Relaxed structures from a DFT study of the reaction O-H* + O-Zr(NEtMe)3* → (O)2Zr(NEtMe)2* + HNEtMe (later ligand exchange; following O-H* + Zr(NEtMe)4 → O-Zr(NEtMe)3* + HNEtMe; the grafted Zr is bonded to one O and one OH of the surface) on amorphous InGaZnO4 with 6.9 OH per nm²

They can include metastable forms and reference structures, such as a clean host or a free molecule. Learned potentials proposed many of the starting structures, and made any amorphous part.

A slab (C6Ga12H28In12N2O55Zn12Zr), relaxed in r2SCAN+rVV10 with the first 49 atoms held:
128
Lattice="10.829 0 0 0.3179 10.7511 0 0 0 30" pbc="T T F"
H 6.159 1.301 6.038
H 9.985 6.903 6
O 6.706 1.677 6.732
H 1.832 8.44 6.737
O 10.09 6.826 6.95
O 8.868 9.608 7.05
H 6.772 5.285 7.134
O 2.513 8.651 7.381
H 3.297 10.146 7.561
Zn 3.717 7.121 7.902
Zn 6.086 3.032 8.03
O 6.423 4.947 7.963
O 2.601 5.678 8.016
In 7.698 0.346 8.124
Zn 0.766 6.134 8.088
Ga 9.493 8.29 8.071
O 3.888 10.652 8.162
O 5.386 7.717 8.442
O 4.489 2.702 9.114
O 0.259 7.92 9.051
O 1.716 3.176 9.243
Zn 1.709 9.127 9.236
Ga 4.83 9.322 9.173
O 7.258 2.042 9.269
In 2.622 1.39 9.402
H 9.552 5.044 9.396
O 10.501 5.272 9.447
O 8.415 7.617 9.45
O 6.345 10.305 9.376
In 3.377 4.463 9.578
In 6.727 6.307 9.645
O 9.246 10.39 9.787
O 0.994 0.127 9.881
O 3.435 8.628 10.243
In 5.629 1.426 10.6
O 8.09 4.944 10.619
O 4.987 5.459 10.582
Ga 10.218 0.599 10.681
O 9.913 2.411 10.734
Zn 8.079 2.971 10.749
In 10.23 7.105 10.838
In 7.68 9.351 10.783
In 0.573 3.853 10.89
O 3.678 0.929 11.12
O 2.184 5.177 11.183
Zn 4.381 7.154 11.381
O 6.286 7.765 11.385
O 6.467 2.804 11.964
Zn 2.419 8.978 11.968
O 0.568 8.502 11.884
O 6.58 0.078 11.96
O 1.544 2.363 12.12
O 10.396 5.531 12.211
Zn 5.669 4.578 12.299
Ga 8.675 4.973 12.436
O 8.775 8.319 12.424
O 9.97 0.343 12.521
Ga 2.895 1.187 12.863
O 3.303 7.316 12.907
Ga 7.132 7.546 13.089
Ga 10.277 9.337 13.082
O 8.903 3.291 13.201
O 7.182 5.714 13.217
In 2.306 5.429 13.276
O 3.049 10.104 13.329
In 10.755 2.175 13.438
In 6.541 1.272 13.58
O 4.26 4.606 13.677
O 4.45 1.645 13.873
O 6.006 8.502 14.175
Zn 4.106 8.614 14.154
O 1.632 1.331 14.457
O 0.957 4.065 14.525
Ga 4.715 3.224 14.772
O 1.305 6.591 14.811
O 10.828 9.622 14.822
O 7.516 0.03 14.946
O 6.59 2.936 15.027
Ga 8.393 3.336 15.004
H 1.836 7.297 15.242
Zn 1.908 10.288 15.19
O 8.388 7.893 15.351
O 9.758 2.123 15.453
Ga 7.077 9.215 15.511
O 9.096 4.917 15.56
Zn 9.26 0.316 15.727
Ga 0.193 5.349 15.735
O 2.904 8.67 15.726
In 1.462 2.552 16.094
Zn 10.273 8.419 16.21
O 3.588 3.149 16.271
Ga 8.475 6.402 16.459
H 3.313 8.654 16.604
H 3.685 3.881 16.891
O 10.293 6.68 16.932
O 1.359 0.667 17.018
H 4.358 5.938 16.965
O 6.227 9.243 17.085
O 0.91 4.265 17.188
H 2.677 6.408 17.197
O 9.867 10.008 17.346
H 0.589 0.424 17.55
O 7.136 6.328 17.637
C 3.608 6.182 17.73
H 0.403 4.299 18.004
H 9.131 9.934 17.962
H 3.414 5.277 18.335
H 1.296 7.714 18.4
Zr 6.092 7.796 18.389
H 2.14 9.274 18.53
N 4.078 7.276 18.557
C 1.874 8.36 19.066
H 9.26 7.318 19.493
C 3.126 7.656 19.589
H 5.339 9.988 19.746
H 1.216 8.635 19.894
N 6.886 8.597 20.111
H 2.823 6.762 20.161
H 3.634 8.315 20.301
C 6.169 9.811 20.447
H 6.813 10.701 20.392
H 8.257 6.272 20.505
C 8.863 7.182 20.503
C 8.045 8.381 20.946
H 8.685 9.281 20.937
H 9.709 7.027 21.175
H 5.732 9.771 21.455
H 7.733 8.248 21.995

A slab (C6Ga12H28In12N2O55Zn12Zr), relaxed in r2SCAN+rVV10 with the first 49 atoms held:
128
Lattice="10.829 0 0 0.3179 10.7511 0 0 0 30" pbc="T T F"
H 6.159 1.301 6.038
H 9.985 6.903 6
O 6.706 1.677 6.732
H 1.832 8.44 6.737
O 10.09 6.826 6.95
O 8.868 9.608 7.05
H 6.772 5.285 7.134
O 2.513 8.651 7.381
H 3.297 10.146 7.561
Zn 3.717 7.121 7.902
Zn 6.086 3.032 8.03
O 6.423 4.947 7.963
O 2.601 5.678 8.016
In 7.698 0.346 8.124
Zn 0.766 6.134 8.088
Ga 9.493 8.29 8.071
O 3.888 10.652 8.162
O 5.386 7.717 8.442
O 4.489 2.702 9.114
O 0.259 7.92 9.051
O 1.716 3.176 9.243
Zn 1.709 9.127 9.236
Ga 4.83 9.322 9.173
O 7.258 2.042 9.269
In 2.622 1.39 9.402
H 9.552 5.044 9.396
O 10.501 5.272 9.447
O 8.415 7.617 9.45
O 6.345 10.305 9.376
In 3.377 4.463 9.578
In 6.727 6.307 9.645
O 9.246 10.39 9.787
O 0.994 0.127 9.881
O 3.435 8.628 10.243
In 5.629 1.426 10.6
O 8.09 4.944 10.619
O 4.987 5.459 10.582
Ga 10.218 0.599 10.681
O 9.913 2.411 10.734
Zn 8.079 2.971 10.749
In 10.23 7.105 10.838
In 7.68 9.351 10.783
In 0.573 3.853 10.89
O 3.678 0.929 11.12
O 2.184 5.177 11.183
Zn 4.381 7.154 11.381
O 6.286 7.765 11.385
O 6.467 2.804 11.964
Zn 2.419 8.978 11.968
O 0.571 8.499 11.881
O 6.581 0.076 11.967
O 1.541 2.378 12.146
O 10.404 5.537 12.213
Zn 5.682 4.578 12.277
Ga 8.683 4.972 12.436
O 8.785 8.323 12.441
O 9.981 0.342 12.527
Ga 2.893 1.199 12.867
O 3.294 7.31 12.903
Ga 7.139 7.542 13.074
Ga 10.311 9.339 13.103
O 8.92 3.302 13.209
O 7.188 5.713 13.213
In 2.261 5.444 13.281
O 3.043 10.122 13.308
In 10.769 2.163 13.48
In 6.559 1.27 13.588
O 4.263 4.618 13.639
O 4.459 1.645 13.87
Zn 4.103 8.663 14.09
O 6.014 8.467 14.171
O 1.659 1.323 14.491
O 0.945 4.09 14.545
Ga 4.727 3.231 14.75
O 1.257 6.634 14.821
O 10.88 9.623 14.841
O 7.509 0.036 14.993
O 6.597 2.945 15.006
Ga 8.4 3.357 15.009
H 4.51 5.812 15.094
H 1.852 7.271 15.268
Zn 2.022 10.262 15.284
O 9.741 2.125 15.453
O 8.385 7.938 15.465
Ga 7.052 9.225 15.534
O 9.045 4.952 15.604
Zn 9.288 0.307 15.728
Ga 0.158 5.369 15.769
O 3.152 8.72 15.817
O 4.361 6.029 16.032
In 1.57 2.594 16.104
Zn 10.293 8.416 16.224
O 3.624 3.334 16.254
H 3.651 4.289 16.483
Ga 8.411 6.433 16.549
O 5.944 9.151 16.943
O 1.474 0.713 17.05
O 10.259 6.687 16.977
Zr 4.535 7.797 17.002
H 6.202 4.49 17.11
O 0.911 4.28 17.185
O 9.978 10.041 17.354
H 0.697 0.469 17.571
N 6.944 6.35 17.754
H 0.48 4.33 18.042
C 6.505 4.978 18.035
H 9.301 9.993 18.034
H 2.913 5.75 18.242
H 7.27 4.353 18.517
H 5.632 4.999 18.7
H 7.459 8.123 18.719
H 3.739 10.38 18.726
N 3.651 7.632 18.84
C 7.249 7.085 19
C 2.846 6.449 19.081
H 1.782 6.701 19.204
H 9.321 6.497 19.28
H 5.273 9.79 19.378
H 6.327 7.115 19.598
C 4.211 9.915 19.596
C 8.388 6.531 19.85
C 3.55 8.588 19.924
H 3.172 5.913 19.986
H 8.167 5.529 20.221
H 2.486 8.759 20.154
H 4.115 10.604 20.438
H 8.55 7.172 20.72
H 3.993 8.164 20.842

A slab (C6Ga12H28In12N2O55Zn12Zr), relaxed in r2SCAN+rVV10 with the first 49 atoms held:
128
Lattice="10.829 0 0 0.3179 10.7511 0 0 0 30" pbc="T T F"
H 6.159 1.301 6.038
H 9.985 6.903 6
O 6.706 1.677 6.732
H 1.832 8.44 6.737
O 10.09 6.826 6.95
O 8.868 9.608 7.05
H 6.772 5.285 7.134
O 2.513 8.651 7.381
H 3.297 10.146 7.561
Zn 3.717 7.121 7.902
Zn 6.086 3.032 8.03
O 6.423 4.947 7.963
O 2.601 5.678 8.016
In 7.698 0.346 8.124
Zn 0.766 6.134 8.088
Ga 9.493 8.29 8.071
O 3.888 10.652 8.162
O 5.386 7.717 8.442
O 4.489 2.702 9.114
O 0.259 7.92 9.051
O 1.716 3.176 9.243
Zn 1.709 9.127 9.236
Ga 4.83 9.322 9.173
O 7.258 2.042 9.269
In 2.622 1.39 9.402
H 9.552 5.044 9.396
O 10.501 5.272 9.447
O 8.415 7.617 9.45
O 6.345 10.305 9.376
In 3.377 4.463 9.578
In 6.727 6.307 9.645
O 9.246 10.39 9.787
O 0.994 0.127 9.881
O 3.435 8.628 10.243
In 5.629 1.426 10.6
O 8.09 4.944 10.619
O 4.987 5.459 10.582
Ga 10.218 0.599 10.681
O 9.913 2.411 10.734
Zn 8.079 2.971 10.749
In 10.23 7.105 10.838
In 7.68 9.351 10.783
In 0.573 3.853 10.89
O 3.678 0.929 11.12
O 2.184 5.177 11.183
Zn 4.381 7.154 11.381
O 6.286 7.765 11.385
O 6.467 2.804 11.964
Zn 2.419 8.978 11.968
O 0.568 8.505 11.878
O 6.576 0.071 11.971
O 1.541 2.377 12.141
O 10.406 5.539 12.21
Zn 5.683 4.576 12.28
Ga 8.686 4.976 12.434
O 9.978 0.344 12.528
O 8.777 8.324 12.454
Ga 2.896 1.205 12.865
O 3.3 7.315 12.905
Ga 7.129 7.539 13.072
Ga 10.307 9.34 13.102
O 8.928 3.311 13.208
O 7.189 5.712 13.212
In 2.271 5.44 13.278
O 3.044 10.126 13.304
In 10.772 2.168 13.484
In 6.564 1.257 13.597
O 4.272 4.627 13.652
O 4.463 1.646 13.869
Zn 4.11 8.679 14.078
O 6.015 8.443 14.2
O 1.666 1.332 14.485
O 0.963 4.085 14.542
Ga 4.738 3.231 14.749
O 1.235 6.64 14.783
O 10.867 9.621 14.842
O 7.486 0.013 15.02
O 6.61 2.938 14.992
Ga 8.411 3.369 15.009
H 4.468 5.829 15.182
H 1.823 7.288 15.221
Zn 1.991 10.28 15.274
O 9.733 2.118 15.444
O 9.07 4.96 15.608
O 8.388 7.927 15.562
Ga 7.047 9.195 15.574
Zn 9.271 0.306 15.735
Ga 0.176 5.365 15.761
O 3.106 8.729 15.794
In 1.607 2.597 16.106
O 4.278 6.024 16.117
Zn 10.298 8.421 16.246
O 3.654 3.327 16.263
H 3.672 4.284 16.503
Ga 8.464 6.41 16.634
H 6.319 4.451 16.88
O 1.479 0.716 17.041
O 10.315 6.682 16.999
Zr 4.44 7.846 17.012
O 5.913 9.116 16.97
O 0.957 4.291 17.169
O 10.02 10.063 17.362
H 0.695 0.481 17.556
N 7.035 6.186 17.842
H 1.971 6.914 17.838
C 6.535 4.812 17.884
H 9.352 9.996 18.05
H 0.616 4.389 18.061
H 7.241 4.112 18.362
H 5.598 4.769 18.451
H 7.443 8.734 18.715
C 2.206 7.289 18.845
N 3.57 7.793 18.854
H 9.02 7.906 18.886
H 1.5 8.117 19.024
C 7.298 6.642 19.214
C 8.002 7.985 19.282
H 2.558 5.298 19.623
H 6.334 6.7 19.739
H 0.879 5.873 19.785
H 7.898 5.894 19.762
C 1.932 6.166 19.84
H 4.902 9.019 19.898
C 3.936 8.529 20.044
H 8.083 8.317 20.319
H 3.196 9.311 20.273
H 2.128 6.483 20.865
H 4.024 7.885 20.929
